Relaxed structures: Fm-3m PbSe(100) on Fd-3m ZnAl2S4(100)

5 cells of PbSe(100) on 2 of ZnAl2S4(100), with [031] along [001]; the film is strained by +2.7% and +2.7% in the plane and −0.6% along its normal. The learned potential PET-MAD placed the film on the substrate, for up to three pairs of terminations. DFT then relaxed up to 6 Å on each side of the interface, with the rest of the substrate held and the rest of the film rigid, and the same atoms of each slab alone.

The interface (32 Al, 40 Pb, 64 S, 40 Se and 16 Zn atoms), relaxed in r2SCAN+rVV10:
192
Lattice="7.0583 7.0583 0 -7.0583 7.0583 0 0 0 60.48" pbc="T T F"
S -0.55 1.681 7.864
S -0.55 8.74 7.864
S -2.924 5.443 8.304
S 4.134 5.443 8.304
Al -1.651 7.12 8.741
Al 5.408 7.12 8.741
Zn -0.068 2.797 9.719
Zn -0.068 9.855 9.719
Al -3.469 5.366 10.563
Al 3.59 5.366 10.563
S -5.082 7.123 10.558
S 1.976 7.123 10.558
S 1.865 3.522 10.807
S 1.865 10.581 10.807
S -1.948 3.474 10.953
S -1.846 7.156 10.992
S 5.212 7.156 10.992
S -1.948 10.532 10.953
Al -3.617 8.799 11.154
Al 3.441 8.799 11.154
Zn -6.781 7.113 12.095
Zn 0.277 7.113 12.095
S -3.559 5.2 13.169
S 3.499 5.2 13.169
Al -1.79 3.596 13.331
Al 1.733 3.616 13.326
Al -1.79 10.655 13.331
Al 1.733 10.674 13.326
S 0.013 1.943 13.432
S -0.004 5.215 13.415
S -3.574 9.024 13.41
S 0.013 9.001 13.432
S 3.484 9.024 13.41
S -0.005 12.274 13.415
Zn -3.529 7.058 14.587
Zn 3.529 7.058 14.587
S -1.635 3.529 15.743
S 1.635 3.529 15.743
S -1.635 10.587 15.743
S 1.635 10.587 15.743
Al 0 1.765 15.835
Al 0 5.294 15.835
Al 0 8.823 15.835
Al 0 12.352 15.835
S -5.423 7.058 15.926
S -1.635 7.058 15.926
S 1.635 7.058 15.926
S 5.423 7.058 15.926
Zn -3.529 3.529 17.082
Zn 3.529 3.529 17.082
S 0 1.635 18.238
S 0 5.423 18.238
S 0 8.693 18.238
S 0 12.482 18.238
Al -5.294 7.058 18.33
Al -1.765 7.058 18.33
Al 1.765 7.058 18.33
Al 5.294 7.058 18.33
S -3.529 5.423 18.422
S 3.529 5.423 18.422
S -3.529 8.693 18.422
S 3.529 8.693 18.422
Zn 0 3.529 19.578
Zn 0 10.587 19.578
S -5.164 7.058 20.734
S -1.894 7.058 20.734
S 1.894 7.058 20.734
S 5.164 7.058 20.734
Al -3.529 5.294 20.826
Al 3.529 5.294 20.826
Al -3.529 8.823 20.826
Al 3.529 8.823 20.826
S -1.894 3.529 20.917
S 1.894 3.529 20.917
S -1.894 10.587 20.917
S 1.894 10.587 20.917
Zn 0 0 22.073
Zn 0 7.058 22.073
S -3.527 5.197 23.232
S -3.512 9.015 23.225
S 3.537 8.972 23.242
S -0.031 1.959 23.262
Al -1.793 3.591 23.34
Al 1.746 3.603 23.333
S 3.523 5.219 23.277
S -0.038 9.01 23.257
Al 1.752 10.625 23.314
Al -1.781 10.674 23.339
S -0.024 5.201 23.496
S -0.016 12.254 23.475
Zn -3.247 7.108 24.502
Zn 3.651 7.104 24.689
Al -0.105 1.739 25.518
Al -0.018 8.727 25.51
S -5.369 7.163 25.62
S 1.566 3.485 25.724
S 1.595 10.544 25.674
S -1.669 3.507 25.827
S -1.594 10.567 25.844
S 1.643 7.167 25.929
Al 0.074 12.432 26.034
Al 0.063 5.421 26.052
S -1.59 7.117 26.058
S 5.518 7.111 26.112
Zn 3.444 9.79 26.83
Zn -3.566 9.915 26.821
Al -4.967 7.014 27.817
S 0.752 12.476 28.315
S 0.362 5.355 28.362
S -3.836 8.649 28.627
S 3.071 8.659 28.695
Al 1.365 7.25 28.831
Se 0.732 7.717 31.103
Pb 2.427 10.258 31.209
Pb -0.532 4.649 31.344
Se -3.475 6.18 31.312
Se -1.899 2.04 31.409
Se 2.247 3.496 31.428
Pb 3.781 6.012 31.442
Pb -6.307 7.337 31.38
Pb -2.245 8.871 31.354
Se -0.676 11.833 31.43
Se 2.23 10.37 34.248
Pb 2.217 3.297 34.298
Se -0.564 4.817 34.331
Pb -3.414 6.085 34.26
Se 3.633 6.229 34.305
Se -6.23 7.575 34.263
Se -2.008 8.959 34.281
Pb 5.091 8.982 34.295
Pb -0.541 11.688 34.297
Pb 0.849 7.536 34.427
Se 2.242 3.336 37.43
Pb -0.581 4.747 37.43
Se -3.404 6.159 37.43
Pb 3.654 6.159 37.43
Pb -6.228 7.57 37.43
Se 0.831 7.57 37.43
Pb -1.993 8.982 37.43
Se 5.066 8.982 37.43
Pb 2.242 10.394 37.43
Se -0.581 11.806 37.43
Pb 2.242 3.336 40.483
Se -0.581 4.747 40.483
Pb -3.404 6.159 40.483
Se 3.654 6.159 40.483
Se -6.228 7.57 40.483
Pb 0.831 7.57 40.483
Se -1.993 8.982 40.483
Pb 5.066 8.982 40.483
Se 2.242 10.394 40.483
Pb -0.581 11.806 40.483
Se 2.242 3.336 43.537
Pb -0.581 4.747 43.537
Se -3.404 6.159 43.537
Pb 3.654 6.159 43.537
Pb -6.228 7.57 43.537
Se 0.831 7.57 43.537
Pb -1.993 8.982 43.537
Se 5.066 8.982 43.537
Pb 2.242 10.394 43.537
Se -0.581 11.806 43.537
Pb 2.242 3.336 46.591
Se -0.581 4.747 46.591
Pb -3.404 6.159 46.591
Se 3.654 6.159 46.591
Se -6.228 7.57 46.591
Pb 0.831 7.57 46.591
Se -1.993 8.982 46.591
Pb 5.066 8.982 46.591
Se 2.242 10.394 46.591
Pb -0.581 11.806 46.591
Se 2.199 3.359 49.798
Pb -0.593 4.748 49.797
Se -3.448 6.183 49.798
Pb 3.642 6.16 49.797
Pb -6.239 7.571 49.797
Se 0.787 7.594 49.798
Pb -2.004 8.983 49.797
Se 5.022 9.006 49.798
Pb 2.231 10.395 49.797
Se -0.624 11.829 49.798
Pb 2.353 3.268 52.654
Se -0.679 4.803 52.673
Pb -3.293 6.091 52.654
Se 3.556 6.215 52.673
Pb 0.942 7.503 52.654
Se -6.326 7.626 52.673
Pb 5.177 8.915 52.654
Se -2.091 9.038 52.673
Se 2.144 10.45 52.673
Pb -0.47 11.738 52.654

The strained slab of Fm-3m PbSe(100) alone (40 Pb and 40 Se atoms), relaxed in r2SCAN+rVV10:
80
Lattice="7.0583 7.0583 0 -7.0583 7.0583 0 0 0 34.56" pbc="T T F"
Se -2.027 2.031 6.611
Se 2.208 3.443 6.611
Se -3.439 6.265 6.611
Se 0.796 7.677 6.61
Se -0.615 11.912 6.611
Pb -0.526 4.619 6.677
Pb 3.71 6.03 6.676
Pb -6.172 7.442 6.676
Pb -1.938 8.852 6.676
Pb 2.296 10.263 6.676
Pb 2.246 3.318 9.516
Se -0.589 4.797 9.543
Pb -3.401 6.14 9.516
Se 3.646 6.209 9.542
Se -6.236 7.62 9.543
Pb 0.834 7.552 9.515
Se -2.001 9.032 9.543
Pb 5.069 8.965 9.515
Se 2.233 10.443 9.543
Pb -0.577 11.788 9.516
Se 2.247 3.333 12.703
Pb -0.577 4.745 12.703
Se -3.4 6.156 12.703
Pb 3.658 6.156 12.703
Pb -6.223 7.568 12.703
Se 0.835 7.568 12.703
Pb -1.988 8.98 12.703
Se 5.07 8.98 12.703
Pb 2.247 10.391 12.703
Se -0.577 11.803 12.703
Pb 2.247 3.333 15.756
Se -0.577 4.745 15.756
Pb -3.4 6.156 15.756
Se 3.658 6.156 15.756
Se -6.223 7.568 15.756
Pb 0.835 7.568 15.756
Se -1.988 8.98 15.756
Pb 5.07 8.98 15.756
Se 2.247 10.391 15.756
Pb -0.577 11.803 15.756
Se 2.247 3.333 18.81
Pb -0.577 4.745 18.81
Se -3.4 6.156 18.81
Pb 3.658 6.156 18.81
Pb -6.223 7.568 18.81
Se 0.835 7.568 18.81
Pb -1.988 8.98 18.81
Se 5.07 8.98 18.81
Pb 2.247 10.391 18.81
Se -0.577 11.803 18.81
Pb 2.247 3.333 21.864
Se -0.577 4.745 21.864
Pb -3.4 6.156 21.864
Se 3.658 6.156 21.864
Se -6.223 7.568 21.864
Pb 0.835 7.568 21.864
Se -1.988 8.98 21.864
Pb 5.07 8.98 21.864
Se 2.247 10.391 21.864
Pb -0.577 11.803 21.864
Se 2.203 3.357 25.071
Pb -0.588 4.745 25.07
Se -3.443 6.18 25.071
Pb 3.647 6.157 25.07
Pb -6.235 7.569 25.07
Se 0.792 7.592 25.071
Pb -2 8.98 25.07
Se 5.027 9.003 25.071
Pb 2.235 10.392 25.07
Se -0.62 11.827 25.071
Pb 2.358 3.266 27.926
Se -0.675 4.801 27.946
Pb -3.289 6.089 27.926
Se 3.56 6.212 27.946
Pb 0.946 7.501 27.926
Se -6.321 7.624 27.946
Pb 5.181 8.912 27.926
Se -2.086 9.036 27.946
Se 2.149 10.447 27.946
Pb -0.465 11.736 27.926
